Relaxed surfaces of Zr3N4 (Pnma)

Miller indices refer to the conventional cell with roughly a = 9.8 Å, b = 3.3 Å, c = 10.8 Å. A slab's termination, or an adsorbate's site, needn't be the most stable one. Unless it was free, the lattice is the bulk crystal's, which may come from another functional.

A (100) slab (16 N and 12 Zr atoms), relaxed in RPBE:
28
Lattice="3.3025 0 0 0 10.8886 0 0 0 24.7114" pbc="T T F"
N 0.826 8.395 7.503
Zr 2.477 7.112 7.757
N 0.826 5.569 8.464
N 0.826 0.248 8.736
Zr 2.477 9.909 8.765
Zr 2.477 4.224 9.324
N 2.477 7.866 9.79
N 0.826 3.029 9.93
Zr 0.826 6.822 10.621
Zr 0.826 1.009 10.662
N 2.477 10.596 10.888
N 2.477 5.228 11.167
Zr 0.826 3.809 12.165
N 2.477 2.409 12.262
N 0.826 7.853 12.45
Zr 2.477 9.253 12.546
N 0.826 10.672 13.544
N 0.826 5.152 13.823
Zr 2.477 6.453 14.049
Zr 2.477 1.378 14.09
N 2.477 8.473 14.781
N 0.826 2.421 14.921
Zr 0.826 9.669 15.387
Zr 0.826 4.465 15.946
N 2.477 5.693 15.975
N 2.477 0.124 16.248
Zr 0.826 1.668 16.954
N 2.477 2.951 17.208

A (100) slab with C added as an adsorbate (1 C, 32 N and 24 Zr atoms), relaxed in RPBE with the first 38 atoms held:
57
Lattice="6.6049 0 0 0 10.8886 0 0 0 24.7114" pbc="T T F"
N 0.826 8.395 6.253
N 4.128 8.395 6.253
Zr 2.477 7.112 6.507
Zr 5.779 7.112 6.507
N 0.826 5.569 7.214
N 4.128 5.569 7.214
N 0.826 0.248 7.486
N 4.128 0.248 7.486
Zr 2.477 9.909 7.515
Zr 5.779 9.909 7.515
Zr 2.477 4.224 8.074
Zr 5.779 4.224 8.074
N 2.477 7.866 8.54
N 5.779 7.866 8.54
N 0.826 3.029 8.68
N 4.128 3.029 8.68
Zr 0.826 1.009 9.412
Zr 4.128 1.009 9.412
Zr 0.826 6.822 9.371
Zr 4.128 6.822 9.371
N 2.477 10.596 9.638
N 5.779 10.596 9.638
N 2.477 5.228 9.917
N 5.779 5.228 9.917
Zr 0.826 3.809 10.915
Zr 4.128 3.809 10.915
N 2.477 2.409 11.012
N 5.779 2.409 11.012
N 0.826 7.853 11.2
N 4.128 7.853 11.2
Zr 2.477 9.253 11.296
Zr 5.779 9.253 11.296
N 0.826 10.672 12.294
N 4.128 10.672 12.294
N 0.826 5.152 12.573
N 4.128 5.152 12.573
Zr 2.477 6.453 12.799
Zr 5.779 6.453 12.799
Zr 2.477 1.332 12.811
Zr 5.78 1.373 12.826
N 2.477 8.441 13.5
N 5.779 8.478 13.468
N 0.839 2.378 13.837
N 4.115 2.377 13.837
Zr 0.824 9.624 14.127
Zr 4.13 9.622 14.127
N 5.779 5.859 14.711
Zr 0.751 4.523 14.765
Zr 4.203 4.523 14.765
N 2.477 5.632 14.792
N 5.779 0.063 15.04
N 2.477 0.053 15.077
Zr 0.805 1.41 15.647
Zr 4.149 1.41 15.646
C 5.778 3.479 16.305
N 0.418 3.179 16.676
N 4.534 3.18 16.676

A (100) slab with C added as an adsorbate (1 C, 32 N and 24 Zr atoms, net moment 2 μB), relaxed in RPBE with the first 38 atoms held:
57
Lattice="6.6049 0 0 0 10.8886 0 0 0 24.7114" pbc="T T F"
N 0.826 8.395 6.253
N 4.128 8.395 6.253
Zr 2.477 7.112 6.507
Zr 5.779 7.112 6.507
N 0.826 5.569 7.214
N 4.128 5.569 7.214
N 0.826 0.248 7.486
N 4.128 0.248 7.486
Zr 2.477 9.909 7.515
Zr 5.779 9.909 7.515
Zr 2.477 4.224 8.074
Zr 5.779 4.224 8.074
N 2.477 7.866 8.54
N 5.779 7.866 8.54
N 0.826 3.029 8.68
N 4.128 3.029 8.68
Zr 0.826 1.009 9.412
Zr 4.128 1.009 9.412
Zr 0.826 6.822 9.371
Zr 4.128 6.822 9.371
N 2.477 10.596 9.638
N 5.779 10.596 9.638
N 2.477 5.228 9.917
N 5.779 5.228 9.917
Zr 0.826 3.809 10.915
Zr 4.128 3.809 10.915
N 2.477 2.409 11.012
N 5.779 2.409 11.012
N 0.826 7.853 11.2
N 4.128 7.853 11.2
Zr 2.477 9.253 11.296
Zr 5.779 9.253 11.296
N 0.826 10.672 12.294
N 4.128 10.672 12.294
N 0.826 5.152 12.573
N 4.128 5.152 12.573
Zr 2.477 6.453 12.799
Zr 5.779 6.453 12.799
Zr 2.478 1.391 12.864
Zr 5.779 1.384 12.869
N 5.78 8.475 13.538
N 2.478 8.483 13.557
N 0.813 2.446 13.693
N 4.142 2.447 13.692
Zr 0.782 9.621 14.15
Zr 4.173 9.621 14.151
Zr 0.83 4.467 14.681
Zr 4.123 4.466 14.682
N 2.476 5.691 14.714
N 5.779 5.692 14.717
N 2.477 0.251 14.84
N 5.781 0.135 14.974
Zr 0.801 1.707 15.79
Zr 4.151 1.708 15.793
N 2.478 2.96 15.974
N 5.779 2.953 16.045
C 2.479 10.59 16.031

A (100) slab with C added as an adsorbate (1 C, 32 N and 24 Zr atoms), relaxed in RPBE with the first 38 atoms held:
57
Lattice="6.6049 0 0 0 10.8886 0 0 0 24.7114" pbc="T T F"
N 0.826 8.395 6.253
N 4.128 8.395 6.253
Zr 2.477 7.112 6.507
Zr 5.779 7.112 6.507
N 0.826 5.569 7.214
N 4.128 5.569 7.214
N 0.826 0.248 7.486
N 4.128 0.248 7.486
Zr 2.477 9.909 7.515
Zr 5.779 9.909 7.515
Zr 2.477 4.224 8.074
Zr 5.779 4.224 8.074
N 2.477 7.866 8.54
N 5.779 7.866 8.54
N 0.826 3.029 8.68
N 4.128 3.029 8.68
Zr 0.826 1.009 9.412
Zr 4.128 1.009 9.412
Zr 0.826 6.822 9.371
Zr 4.128 6.822 9.371
N 2.477 10.596 9.638
N 5.779 10.596 9.638
N 2.477 5.228 9.917
N 5.779 5.228 9.917
Zr 0.826 3.809 10.915
Zr 4.128 3.809 10.915
N 2.477 2.409 11.012
N 5.779 2.409 11.012
N 0.826 7.853 11.2
N 4.128 7.853 11.2
Zr 2.477 9.253 11.296
Zr 5.779 9.253 11.296
N 0.826 10.672 12.294
N 4.128 10.672 12.294
N 0.826 5.152 12.573
N 4.128 5.152 12.573
Zr 2.477 6.453 12.799
Zr 5.779 6.453 12.799
Zr 5.777 1.366 12.81
Zr 2.474 1.332 12.859
N 2.469 8.524 13.492
N 5.778 8.465 13.59
N 0.813 2.443 13.673
N 4.14 2.443 13.673
Zr 0.732 9.698 14.291
Zr 4.22 9.696 14.288
Zr 0.828 4.486 14.69
Zr 4.125 4.486 14.69
N 5.779 5.684 14.722
N 2.476 5.799 14.714
C 2.477 8.353 14.831
N 2.474 0.235 14.985
N 5.775 0.135 15.088
Zr 0.838 1.731 15.705
Zr 4.117 1.729 15.704
N 2.477 3.046 15.948
N 5.779 3.002 15.944

A (100) slab with C added as an adsorbate (1 C, 32 N and 24 Zr atoms, net moment 0.7 μB), relaxed in RPBE with the first 38 atoms held:
57
Lattice="6.6049 0 0 0 10.8886 0 0 0 24.7114" pbc="T T F"
N 0.826 8.395 6.253
N 4.128 8.395 6.253
Zr 2.477 7.112 6.507
Zr 5.779 7.112 6.507
N 0.826 5.569 7.214
N 4.128 5.569 7.214
N 0.826 0.248 7.486
N 4.128 0.248 7.486
Zr 2.477 9.909 7.515
Zr 5.779 9.909 7.515
Zr 2.477 4.224 8.074
Zr 5.779 4.224 8.074
N 2.477 7.866 8.54
N 5.779 7.866 8.54
N 0.826 3.029 8.68
N 4.128 3.029 8.68
Zr 0.826 1.009 9.412
Zr 4.128 1.009 9.412
Zr 0.826 6.822 9.371
Zr 4.128 6.822 9.371
N 2.477 10.596 9.638
N 5.779 10.596 9.638
N 2.477 5.228 9.917
N 5.779 5.228 9.917
Zr 0.826 3.809 10.915
Zr 4.128 3.809 10.915
N 2.477 2.409 11.012
N 5.779 2.409 11.012
N 0.826 7.853 11.2
N 4.128 7.853 11.2
Zr 2.477 9.253 11.296
Zr 5.779 9.253 11.296
N 0.826 10.672 12.294
N 4.128 10.672 12.294
N 0.826 5.152 12.573
N 4.128 5.152 12.573
Zr 2.477 6.453 12.799
Zr 5.779 6.453 12.799
Zr 5.779 1.372 12.804
Zr 2.477 1.351 12.879
N 2.477 8.463 13.543
N 5.779 8.473 13.524
N 0.832 2.423 13.741
N 4.122 2.423 13.741
Zr 0.838 9.65 14.128
Zr 4.116 9.65 14.128
Zr 0.802 4.457 14.684
Zr 4.152 4.457 14.684
N 2.477 5.668 14.715
N 5.779 5.694 14.727
N 2.476 0.156 14.929
N 5.779 0.089 15.116
Zr 0.698 1.544 15.708
Zr 4.255 1.544 15.709
N 5.779 2.915 16.028
N 2.476 3.226 16.183
C 2.476 2.34 17.059
